Relaxed structures from a DFT study of anatase TiO2 with 1 Be for Ti and 2 F for O in 8 formula units; lowest arrangement found, stress-free

They can include metastable forms, forms that only their symmetry keeps from distorting, and reference structures, such as a clean host or a free molecule. Many lattices were held, and may come from another functional. Learned potentials proposed many of the starting structures, and made any amorphous part.

A crystal, started in the anatase structure (1 Be, 2 F, 14 O and 7 Ti atoms), loosely relaxed in PBEsol with the lattice free:
24
Lattice="3.7638 3.7704 -0.0201 3.7617 -3.7682 0.0136 0.0081 0.0417 -9.5204" pbc="T T T"
O 3.882 -1.861 -9.071
O 3.786 1.907 -9.126
O 0.118 0.027 -7.529
O 3.715 0.035 -7.532
Ti 3.871 -1.867 -7.156
Ti 3.859 1.892 -7.156
O 5.704 1.836 -6.726
O 5.666 -1.712 -6.65
O 3.787 1.944 -5.157
F 3.749 -1.906 -5.089
Be 6.033 -1.394 -5.136
Ti 5.563 1.761 -4.717
O 5.673 -0.07 -4.393
F 1.967 -0.034 -4.382
O 5.626 1.859 -2.844
O 1.979 1.833 -2.63
Ti 5.685 -0.124 -2.409
Ti 1.924 0.038 -2.35
O 3.812 -0.089 -1.965
O 0.037 0.009 -1.968
O 1.926 -0.067 -0.407
O 5.69 0.027 -0.377
Ti 0.029 -0.028 -0.004
Ti 3.812 -0.015 -0.01

A crystal, started in the anatase structure (BeTi7O14F2), loosely relaxed in PBEsol with the lattice free:
{"group": "P2", "cell": {"a": 5.328, "b": 5.335, "c": 9.351, "beta": 90.32}, "sites": [["Be", "1a", 0, 0.4306, 0], ["F", "2e", 0.2582, 0.7584, 0.9697], ["O", "2e", 0.0011, 0.999, 0.7115], ["O", "2e", 0.0165, 0.498, 0.8101], ["O", "2e", 0.243, 0.2571, 0.0339], ["O", "2e", 0.2458, 0.7435, 0.5455], ["O", "2e", 0.2492, 0.2484, 0.4583], ["O", "2e", 0.4871, 0.5077, 0.289], ["O", "2e", 0.4988, 0.0057, 0.7947], ["Ti", "1b", 0, 0.0017, 0.5], ["Ti", "1c", 0.5, 0.04, 0], ["Ti", "1d", 0.5, 0.4957, 0.5], ["Ti", "2e", 0.2397, 0.2565, 0.2435], ["Ti", "2e", 0.2452, 0.7408, 0.7519]]}

A crystal, started in the anatase structure (1 Be, 2 F, 14 O and 7 Ti atoms), loosely relaxed in PBEsol with the lattice free:
24
Lattice="3.7787 3.7348 0.031 3.7718 -3.7279 -0.0266 -0.0053 -0.0722 -9.5572" pbc="T T T"
O 3.79 1.76 -8.9
O 3.683 -3.489 -7.679
F 3.694 -0.701 -7.701
Be 3.326 -2.07 -6.924
Ti 3.753 2.263 -6.914
O 5.501 1.675 -6.659
O 2.084 1.627 -6.648
O 3.711 -1.962 -5.317
O 3.772 2.291 -4.999
Ti 5.538 -1.875 -4.869
Ti 1.851 -1.857 -4.747
O 2.061 0.045 -4.304
O 5.424 0.021 -4.314
O 2.033 -1.868 -2.761
O 5.431 -1.864 -2.751
Ti 1.864 0.024 -2.368
Ti 5.63 -0.021 -2.378
O 3.745 0.243 -1.888
O 3.746 3.518 -1.937
O 5.622 -0.08 -0.341
O 1.854 0 -0.34
F 3.679 -1.898 -0.244
Ti 3.773 0.067 -0.003
Ti 3.771 3.64 0.017

A crystal, started in the anatase structure (1 Be, 2 F, 14 O and 7 Ti atoms), loosely relaxed in PBEsol with the lattice free:
24
Lattice="3.7467 3.8502 -0.0419 3.7397 -3.8431 0.043 -0.0014 0.1046 -9.4961" pbc="T T T"
Ti 3.709 0.048 -9.494
Ti 3.746 3.897 -9.529
O 3.689 1.977 -9.118
O 3.776 -1.864 -9.037
O 0.095 0.083 -7.504
O 3.594 0.086 -7.496
Ti 3.782 -1.909 -7.151
Ti 3.71 1.922 -7.199
O 5.575 -1.587 -6.666
O 5.598 1.906 -6.722
Be 5.957 -1.212 -5.161
O 3.663 2.015 -5.172
F 3.705 -2 -5.103
Ti 5.461 1.918 -4.817
O 5.598 0.033 -4.299
O 1.922 -0.225 -4.218
F 5.446 1.836 -2.635
O 1.964 1.889 -2.576
Ti 5.605 -0.193 -2.372
Ti 1.863 0.105 -2.431
O 3.723 -3.789 -1.918
O 3.726 -0.136 -1.949
O 1.853 -0.116 -0.366
O 5.6 -0.02 -0.344

A crystal, started in the anatase structure (1 Be, 2 F, 14 O and 7 Ti atoms), loosely relaxed in PBEsol with the lattice free:
24
Lattice="3.7905 3.7882 -0.0366 3.7852 -3.7828 0.0097 0.0335 0.0575 -9.4579" pbc="T T T"
Ti 0.153 0.015 -9.439
F 3.838 -1.778 -9.274
O 3.939 1.987 -9.092
O 3.838 -3.672 -7.488
F 3.813 0.11 -7.537
Ti 3.827 2.063 -7.029
O 5.708 1.82 -6.683
O 2.034 1.919 -6.689
Be 3.398 -2.447 -6.627
O 3.8 -2.088 -5.136
O 3.852 2.124 -5.081
Ti 5.646 -1.836 -4.846
Ti 1.91 -1.813 -4.684
O 5.565 0.03 -4.333
O 2.085 0.059 -4.327
O 2.005 -1.839 -2.72
O 5.685 -1.84 -2.726
Ti 5.758 0.037 -2.417
Ti 1.944 0.096 -2.383
O 0.061 -0.001 -1.964
O 3.854 0.127 -1.946
O 5.753 0.006 -0.368
O 1.957 0.074 -0.366
Ti 3.914 0.096 -0.068

A crystal, started in the anatase structure (1 Be, 2 F, 14 O and 7 Ti atoms), relaxed in PBEsol with the lattice free:
24
Lattice="3.738 3.8209 -0.0264 3.7361 -3.8191 0.0228 0.0046 0.0612 -9.4913" pbc="T T T"
Ti 7.361 0.079 -9.486
O 3.747 1.932 -9.071
O 3.792 -1.96 -9.015
O 7.383 0.007 -7.444
Ti 3.747 -1.929 -7.208
F 3.836 0.029 -7.243
Ti 3.745 2.009 -7.172
O 1.882 -1.811 -6.722
O 1.877 1.856 -6.74
O 3.747 -1.952 -5.112
O 3.75 1.964 -5.138
Ti 1.854 1.921 -4.766
Ti 5.627 1.917 -4.762
O 5.584 0.013 -4.356
O 1.932 0.017 -4.318
O 1.985 -1.879 -2.752
O 5.5 -1.875 -2.749
Ti 1.935 -0.023 -2.424
Ti 5.631 -0.036 -2.421
O 3.759 3.752 -1.973
O 3.731 0.251 -1.939
F 1.85 -0.058 -0.357
O 5.57 0.074 -0.401
Be 4.101 0.634 -0.445

A crystal, started in the anatase structure (1 Be, 2 F, 14 O and 7 Ti atoms), relaxed in r2SCAN+rVV10 with the lattice free:
24
Lattice="3.7423 3.8198 -0.0184 3.7408 -3.8183 0.0197 -0.0016 0.0476 -9.4528" pbc="T T T"
Ti 7.356 0.072 -9.446
O 3.794 -1.96 -8.996
O 3.732 1.919 -9.035
O 7.369 0.004 -7.413
Ti 3.749 -1.928 -7.189
F 3.876 0.024 -7.195
Ti 3.745 2.003 -7.137
O 1.884 -1.791 -6.708
O 1.878 1.825 -6.717
O 3.748 -1.972 -5.094
O 3.752 1.966 -5.106
Ti 1.85 1.904 -4.745
Ti 5.632 1.908 -4.738
O 1.944 0.007 -4.297
O 5.575 0.003 -4.341
O 1.998 -1.89 -2.736
O 5.489 -1.888 -2.728
Ti 5.63 -0.053 -2.405
Ti 1.94 -0.037 -2.399
O 3.759 3.727 -1.964
O 3.733 0.255 -1.923
O 5.57 0.084 -0.389
Be 4.114 0.653 -0.442
F 1.844 -0.071 -0.338

A crystal, started in the anatase structure (1 Be, 2 F, 14 O and 7 Ti atoms), relaxed in LDA with the lattice free:
24
Lattice="3.7061 3.7806 -0.017 3.7068 -3.7812 0.0203 -0.0042 0.0465 -9.3949" pbc="T T T"
Ti 7.289 0.067 -9.382
O 3.705 1.896 -8.979
O 3.75 -1.933 -8.943
O 7.311 0.004 -7.368
F 3.831 0.025 -7.166
Ti 3.715 -1.909 -7.141
Ti 3.71 1.978 -7.095
O 1.867 -1.779 -6.663
O 1.86 1.817 -6.676
O 3.714 -1.944 -5.067
O 3.716 1.933 -5.08
Ti 1.838 1.891 -4.713
Ti 5.58 1.888 -4.707
O 1.915 0.006 -4.276
O 5.531 0.002 -4.311
O 1.967 -1.875 -2.72
O 5.447 -1.872 -2.714
Ti 1.91 -0.023 -2.39
Ti 5.573 -0.036 -2.382
O 3.696 0.235 -1.911
O 3.723 3.699 -1.942
O 5.515 0.066 -0.38
Be 4.045 0.595 -0.417
F 1.841 -0.049 -0.343
